Relaxed structures from a DFT study of the aqueous equilibrium [GaF3(H2O)3] + F⁻ ⇌ [GaF4(H2O)2]⁻ + H2O

They can include metastable forms and fragments. Learned potentials proposed many of the starting structures.

A dissolved species (4 F and 1 Ga atoms, charge -1, singlet), relaxed in B3LYP-D4 in a continuum of water:
5
pbc="F F F"
Ga -0.001 -0.001 0
F 0.804 -1.404 0.805
F 0.461 1.528 0.846
F 0.529 0.087 -1.725
F -1.793 -0.21 0.073

A dissolved species (4 F, 1 Ga, 2 H and 1 O atoms, charge -1, singlet), relaxed in B3LYP-D4 in a continuum of water:
8
pbc="F F F"
Ga -0.035 -0.437 -0.618
F 0.87 -1.726 0.315
F -1.855 -0.278 -0.489
F -0.048 -1.353 -2.24
F 0.932 0.998 -1.217
O -0.084 0.575 1.312
H -0.576 1.413 1.288
H 0.797 0.808 1.649

A dissolved species (4 F, 1 Ga, 4 H and 2 O atoms, charge -1, singlet), relaxed in B3LYP-D4 in a continuum of water:
11
pbc="F F F"
Ga -0.606 0.335 -0.59
F -0.208 -1.275 -1.466
F -0.608 1.72 0.674
F -0.395 1.434 -2.091
F -2.469 0.163 -0.695
O -0.629 -0.931 1.174
O 1.545 0.413 -0.293
H 1.775 0.809 0.563
H -0.079 -1.724 1.062
H -0.276 -0.476 1.956
H 1.951 -0.469 -0.292

A dissolved species (4 F, 1 Ga, 2 H and 1 O atoms, charge -1, singlet), relaxed in B3LYP-D4 in a continuum of water:
8
pbc="F F F"
Ga 0.736 -0.163 -0.085
F 0.878 1.392 -1.042
F 0.846 -0.179 1.743
F -0.067 -1.594 -0.901
F 2.489 -0.723 -0.377
O -1.275 0.574 0.311
H -1.797 0.731 -0.494
H -1.808 -0.039 0.845

A dissolved species (4 F, 1 Ga, 4 H and 2 O atoms, charge -1, singlet), relaxed in B3LYP-D4 in a continuum of water:
11
pbc="F F F"
Ga 0.052 0.546 0.724
F 1.87 0.458 0.267
F 0.291 0.184 2.546
F -1.804 0.274 0.712
F -0.021 2.412 0.867
O -0.201 0.757 -1.426
O 0.095 -1.589 0.334
H -0.763 -1.901 0.002
H 0.619 0.524 -1.891
H -0.885 0.173 -1.793
H 0.746 -1.839 -0.343

A dissolved species with 12 outer waters (4 F, 1 Ga, 24 H and 12 O atoms, charge -1, singlet), relaxed in B3LYP-D4 in a continuum of water:
41
pbc="F F F"
Ga 0.488 0.899 0.68
F 2.146 0.188 1.082
F 0.918 2.556 1.456
F 0.242 1.718 -0.985
F -0.995 0.726 1.77
O 2.886 3.215 3.151
H 3.399 2.376 3.163
H 2.143 3.016 2.535
O -2.355 -1.391 2.674
H -1.801 -0.644 2.348
H -1.752 -2.148 2.718
O 0.025 -0.884 -0.101
H -0.88 -0.912 -0.533
H 0.686 -1.21 -0.792
O -2.352 -0.896 -1.277
H -3.054 -1.151 -0.625
H -2.483 0.064 -1.477
O 2.002 3.965 5.634
H 2.355 4.857 5.768
H 2.325 3.7 4.736
O -2.362 1.801 -1.756
H -2.427 2.044 -2.691
H -1.408 1.878 -1.535
O 1.745 -1.657 -1.925
H 1.282 -2.296 -2.522
H 1.816 -0.817 -2.437
O 4.036 0.672 2.938
H 4.896 0.655 2.491
H 3.381 0.453 2.237
O -4.155 -1.622 0.631
H -4.443 -2.543 0.547
H -3.541 -1.61 1.408
O 1.795 0.875 -3.052
H 1.295 0.958 -3.878
H 1.205 1.244 -2.359
O 0.387 -3.429 -3.536
H -0.551 -3.106 -3.531
H 0.355 -4.303 -3.116
O -2.128 -2.374 -3.55
H -2.856 -3.012 -3.574
H -2.265 -1.854 -2.716

A dissolved species with 12 outer waters (4 F, 1 Ga, 28 H and 14 O atoms, charge -1, singlet), relaxed in B3LYP-D4 in a continuum of water:
47
pbc="F F F"
Ga -0.628 0.416 -0.38
F -0.075 -1.188 -1.283
F -1.197 1.914 0.626
F -0.349 1.47 -1.963
F -2.439 0.038 -0.899
O -0.908 -0.677 1.326
O 1.296 0.771 0.114
H 1.484 1.351 0.895
H -0.659 -1.63 1.207
H -0.4 -0.329 2.113
H 1.959 0.015 0.14
O 0.143 4.159 0.972
H -0.461 3.38 0.895
H 0.467 4.248 0.046
O -3.805 2.1 -1.957
H -3.315 1.345 -1.557
H -4.671 2.085 -1.525
O 0.383 0.339 3.438
H 0.919 1.093 3.099
H 1.026 -0.276 3.823
O 3.126 -1.123 0.061
H 2.853 -1.913 0.588
H 2.974 -1.367 -0.883
O 1.86 1.063 -3.492
H 1.058 1.201 -2.938
H 2.478 1.749 -3.199
O -0.229 -3.16 0.497
H -1.081 -3.658 0.414
H -0.146 -2.625 -0.323
O -4.013 -1.903 -0.003
H -3.409 -1.181 -0.306
H -4.352 -1.6 0.852
O -2.693 -4.287 0.226
H -3.208 -3.442 0.173
H -3.015 -4.729 1.027
O 2.268 -1.533 -2.547
H 2.307 -0.636 -2.951
H 1.375 -1.524 -2.134
O 1.754 2.41 2.223
H 2.668 2.695 2.37
H 1.267 3.186 1.83
O 2.282 -3.307 1.55
H 1.346 -3.35 1.241
H 2.226 -3.07 2.488
O 0.815 3.915 -1.724
H 0.364 4.517 -2.335
H 0.354 3.051 -1.832
